Relaxed structures: CuAu(101) on SrF2(111) (fluorite structure)

The metal film is strained to fit the substrate, and the learned potential PET-MAD placed it. DFT then relaxed the substrate's upper half and the film's two nearest planes, with the rest of the film rigid.

The interface (32 Au, 32 Cu, 42 F and 21 Sr atoms), relaxed in r2SCAN+rVV10:
127
Lattice="6.1129 3.5293 0 -10.1882 10.5879 0 0 0 28.6947" pbc="T T F"
F 0.007 2.352 5.5
F -2.031 5.881 5.5
F 2.044 5.881 5.5
F -8.144 9.411 5.5
F -4.069 9.411 5.5
F 0.007 9.411 5.5
F -6.106 12.94 5.5
Sr -4.071 4.706 6.324
Sr 0.004 4.706 6.324
Sr 4.08 4.706 6.324
Sr -6.109 8.235 6.324
Sr -2.033 8.235 6.324
Sr -8.146 11.764 6.324
Sr -4.071 11.764 6.324
F -2.032 3.53 7.173
F 2.043 3.53 7.173
F -4.07 7.059 7.173
F 0.005 7.059 7.173
F -10.183 10.589 7.173
F -6.107 10.589 7.173
F -2.032 10.589 7.173
F 2.039 1.176 8.812
F -4.074 4.705 8.812
F 0.002 4.705 8.812
F 4.077 4.705 8.812
F -6.111 8.234 8.812
F -2.036 8.234 8.812
F -4.074 11.764 8.812
Sr 0 0 9.662
Sr -2.038 3.529 9.662
Sr 2.038 3.529 9.662
Sr -4.075 7.059 9.662
Sr 0 7.059 9.662
Sr -6.113 10.588 9.662
Sr -2.038 10.588 9.662
F -0.006 2.352 10.488
F -2.049 5.893 10.523
F 2.015 5.891 10.503
F -8.143 9.398 10.523
F -4.053 9.418 10.526
F 0.009 9.419 10.544
F -6.11 12.929 10.499
F -2.066 3.536 12.126
F 2.033 3.529 12.11
F -10.174 10.581 12.122
F -6.094 10.554 12.145
F -4.095 7.093 12.198
F -0.064 7.108 12.186
F -1.97 10.586 12.209
Sr -0.007 2.347 12.96
Sr 4.077 2.358 12.97
Sr -2.057 5.857 13.022
Sr 2.011 5.864 12.979
Sr -8.142 9.446 13.014
Sr -4.054 9.463 13.01
Sr 0.02 9.419 13.073
F 2.043 1.206 13.677
F -0.019 4.673 13.696
F 4.063 4.705 13.665
F -4.061 11.808 13.722
F -4.081 4.66 13.779
F -2.119 8.223 14.005
F -6.039 8.326 14.006
Cu -2.683 8.196 16.18
Cu -5.611 8.66 16.19
Au 0.691 0.946 16.413
Cu -3.264 3.833 16.435
Au 4.01 4.917 16.381
Au 1.217 5.352 16.443
Au -4.396 6.247 16.439
Au -3.893 10.608 16.445
Au -6.689 11.088 16.422
Cu 2.351 2.943 16.491
Cu -0.442 3.383 16.481
Au -1.588 5.781 16.488
Cu 0.083 7.783 16.49
Cu -8.378 9.122 16.539
Au -1.096 10.188 16.505
Cu -5.024 13.08 16.507
Au -4.167 8.282 18.562
Cu -0.759 0.974 18.659
Au 3.712 2.5 18.721
Au 0.912 2.946 18.721
Au -1.891 3.404 18.701
Cu 2.592 4.93 18.669
Cu -0.224 5.39 18.711
Cu -3.047 5.842 18.709
Cu -5.803 6.266 18.708
Au 1.429 7.359 18.719
Au -1.4 7.832 18.678
Au -6.938 8.686 18.686
Cu -2.529 10.27 18.719
Cu -5.324 10.688 18.691
Cu -8.126 11.107 18.677
Au -3.67 12.662 18.742
Au 0.613 0.484 20.925
Cu 2.268 2.47 20.925
Cu -0.533 2.911 20.925
Au 3.924 4.455 20.925
Au 1.122 4.896 20.925
Au -1.679 5.337 20.925
Au -4.481 5.778 20.925
Cu 2.778 6.881 20.925
Cu -0.024 7.322 20.925
Cu -2.826 7.763 20.925
Cu -5.627 8.205 20.925
Au -1.17 9.749 20.925
Au -3.972 10.19 20.925
Au -6.774 10.631 20.925
Cu -2.316 12.175 20.925
Cu -5.118 12.616 20.925
Au 0.813 2.22 23.141
Au -1.988 2.661 23.141
Cu 5.271 3.764 23.141
Cu 2.469 4.205 23.141
Cu -0.333 4.646 23.141
Cu -3.135 5.088 23.141
Au 1.323 6.632 23.141
Au -1.479 7.073 23.141
Au -4.281 7.514 23.141
Au -7.083 7.955 23.141
Cu 0.177 9.058 23.141
Cu -2.625 9.499 23.141
Cu -5.427 9.94 23.141
Cu -8.229 10.381 23.141
Au -3.771 11.926 23.141
Au -6.573 12.367 23.141

The strained film alone (32 Au and 32 Cu atoms), relaxed in r2SCAN+rVV10:
64
Lattice="6.1129 3.5293 0 -10.1882 10.5879 0 0 0 28.6947" pbc="T T F"
Au 0.707 1.005 16.41
Au 4.019 4.973 16.404
Au 1.218 5.41 16.418
Au -1.584 5.843 16.43
Au -4.391 6.284 16.425
Au -1.078 10.259 16.436
Au -3.876 10.706 16.43
Au -6.678 11.154 16.415
Cu 2.36 3.008 16.483
Cu -0.44 3.444 16.479
Cu -3.249 3.883 16.471
Cu 0.067 7.849 16.484
Cu -2.737 8.287 16.458
Cu -5.54 8.737 16.458
Cu -8.342 9.189 16.498
Cu -5.024 13.156 16.488
Cu -0.745 0.954 18.663
Au 3.714 2.496 18.72
Au 0.912 2.937 18.718
Au -1.889 3.381 18.714
Cu 2.575 4.921 18.665
Cu -0.231 5.366 18.676
Cu -3.037 5.808 18.677
Cu -5.829 6.247 18.678
Au 1.423 7.347 18.718
Au -1.385 7.798 18.71
Au -4.179 8.244 18.707
Au -6.973 8.678 18.713
Cu -2.521 10.227 18.678
Cu -5.328 10.665 18.671
Cu -8.129 11.101 18.667
Au -3.669 12.645 18.724
Au 0.613 0.484 20.925
Cu 2.268 2.47 20.925
Cu -0.533 2.911 20.925
Au 3.924 4.455 20.925
Au 1.122 4.896 20.925
Au -1.679 5.337 20.925
Au -4.481 5.778 20.925
Cu 2.778 6.881 20.925
Cu -0.024 7.322 20.925
Cu -2.826 7.763 20.925
Cu -5.627 8.205 20.925
Au -1.17 9.749 20.925
Au -3.972 10.19 20.925
Au -6.774 10.631 20.925
Cu -2.316 12.175 20.925
Cu -5.118 12.616 20.925
Au 0.813 2.22 23.141
Au -1.988 2.661 23.141
Cu 5.271 3.764 23.141
Cu 2.469 4.205 23.141
Cu -0.333 4.646 23.141
Cu -3.135 5.088 23.141
Au 1.323 6.632 23.141
Au -1.479 7.073 23.141
Au -4.281 7.514 23.141
Au -7.083 7.955 23.141
Cu 0.177 9.058 23.141
Cu -2.625 9.499 23.141
Cu -5.427 9.94 23.141
Cu -8.229 10.381 23.141
Au -3.771 11.926 23.141
Au -6.573 12.367 23.141

The substrate's slab alone (42 F and 21 Sr atoms), relaxed in r2SCAN+rVV10:
63
Lattice="6.1129 3.5293 0 -10.1882 10.5879 0 0 0 28.6947" pbc="T T F"
F 0.007 2.352 5.5
F -2.031 5.881 5.5
F 2.044 5.881 5.5
F -8.144 9.411 5.5
F -4.069 9.411 5.5
F 0.007 9.411 5.5
F -6.106 12.94 5.5
Sr -4.071 4.706 6.324
Sr 0.004 4.706 6.324
Sr 4.08 4.706 6.324
Sr -6.109 8.235 6.324
Sr -2.033 8.235 6.324
Sr -8.146 11.764 6.324
Sr -4.071 11.764 6.324
F -2.032 3.53 7.173
F 2.043 3.53 7.173
F -4.07 7.059 7.173
F 0.005 7.059 7.173
F -10.183 10.589 7.173
F -6.107 10.589 7.173
F -2.032 10.589 7.173
F 2.039 1.176 8.812
F -4.074 4.705 8.812
F 0.002 4.705 8.812
F 4.077 4.705 8.812
F -6.111 8.234 8.812
F -2.036 8.234 8.812
F -4.074 11.764 8.812
Sr 0 0 9.662
Sr -2.038 3.529 9.662
Sr 2.038 3.529 9.662
Sr -4.075 7.059 9.662
Sr 0 7.059 9.662
Sr -6.113 10.588 9.662
Sr -2.038 10.588 9.662
F 0.001 2.353 10.514
F 4.077 2.353 10.514
F -2.036 5.882 10.514
F 2.039 5.882 10.514
F -8.149 9.412 10.514
F -4.074 9.412 10.514
F 0.001 9.411 10.514
F -2.036 3.525 12.153
F 2.039 3.525 12.153
F -4.074 7.055 12.153
F 0.002 7.055 12.153
F -6.111 10.584 12.153
F -2.036 10.584 12.153
F -4.074 14.113 12.153
Sr -0.001 2.35 13.002
Sr -2.038 5.88 13.002
Sr 2.037 5.88 13.002
Sr -8.151 9.409 13.002
Sr -4.076 9.409 13.002
Sr -0.001 9.409 13.002
Sr -6.113 12.938 13.002
F -4.075 4.703 13.824
F 0 4.703 13.824
F 4.075 4.703 13.824
F -6.113 8.232 13.824
F -2.038 8.232 13.824
F -8.15 11.762 13.824
F -4.075 11.762 13.824

The strained film alone (32 Au and 32 Cu atoms), relaxed in r2SCAN+rVV10:
64
Lattice="6.1129 3.5293 0 -10.1882 10.5879 0 0 0 28.6947" pbc="T T F"
Au 0.662 0.642 16.004
Au 3.973 4.612 16.004
Au 1.171 5.053 16.004
Au -1.631 5.495 16.004
Au -4.432 5.936 16.004
Au -1.121 9.906 16.004
Au -3.923 10.347 16.004
Au -6.725 10.789 16.004
Cu 2.314 2.646 16.077
Cu -0.488 3.087 16.077
Cu -3.29 3.529 16.077
Cu 0.021 7.499 16.077
Cu -2.78 7.94 16.077
Cu -5.582 8.381 16.077
Cu -8.384 8.822 16.077
Cu -5.073 12.793 16.077
Au 3.67 2.131 18.314
Au 0.868 2.573 18.314
Au -1.934 3.014 18.314
Cu 5.327 4.114 18.259
Cu 2.525 4.555 18.259
Cu -0.277 4.997 18.259
Cu -3.079 5.438 18.259
Au 1.378 6.984 18.314
Au -1.424 7.425 18.314
Au -4.226 7.867 18.314
Au -7.028 8.308 18.314
Cu 0.233 9.408 18.259
Cu -2.569 9.849 18.259
Cu -5.371 10.291 18.259
Cu -8.173 10.732 18.259
Au -3.716 12.278 18.314
Cu 2.237 2.177 20.52
Cu -0.565 2.618 20.52
Au 3.893 4.162 20.52
Au 1.091 4.603 20.52
Au -1.711 5.044 20.52
Au -4.513 5.485 20.52
Cu 2.746 6.588 20.52
Cu -0.055 7.03 20.52
Cu -2.857 7.471 20.52
Cu -5.659 7.912 20.52
Au -1.202 9.456 20.52
Au -4.003 9.897 20.52
Au -6.805 10.338 20.52
Au -9.607 10.779 20.52
Cu -2.348 11.882 20.52
Cu -5.149 12.323 20.52
Au 0.782 1.927 22.736
Au -2.02 2.368 22.736
Cu 5.239 3.471 22.736
Cu 2.437 3.913 22.736
Cu -0.364 4.354 22.736
Cu -3.166 4.795 22.736
Au 1.291 6.339 22.736
Au -1.511 6.78 22.736
Au -4.312 7.221 22.736
Au -7.114 7.662 22.736
Cu 0.145 8.765 22.736
Cu -2.657 9.206 22.736
Cu -5.458 9.648 22.736
Cu -8.26 10.089 22.736
Au -3.803 11.633 22.736
Au -6.605 12.074 22.736
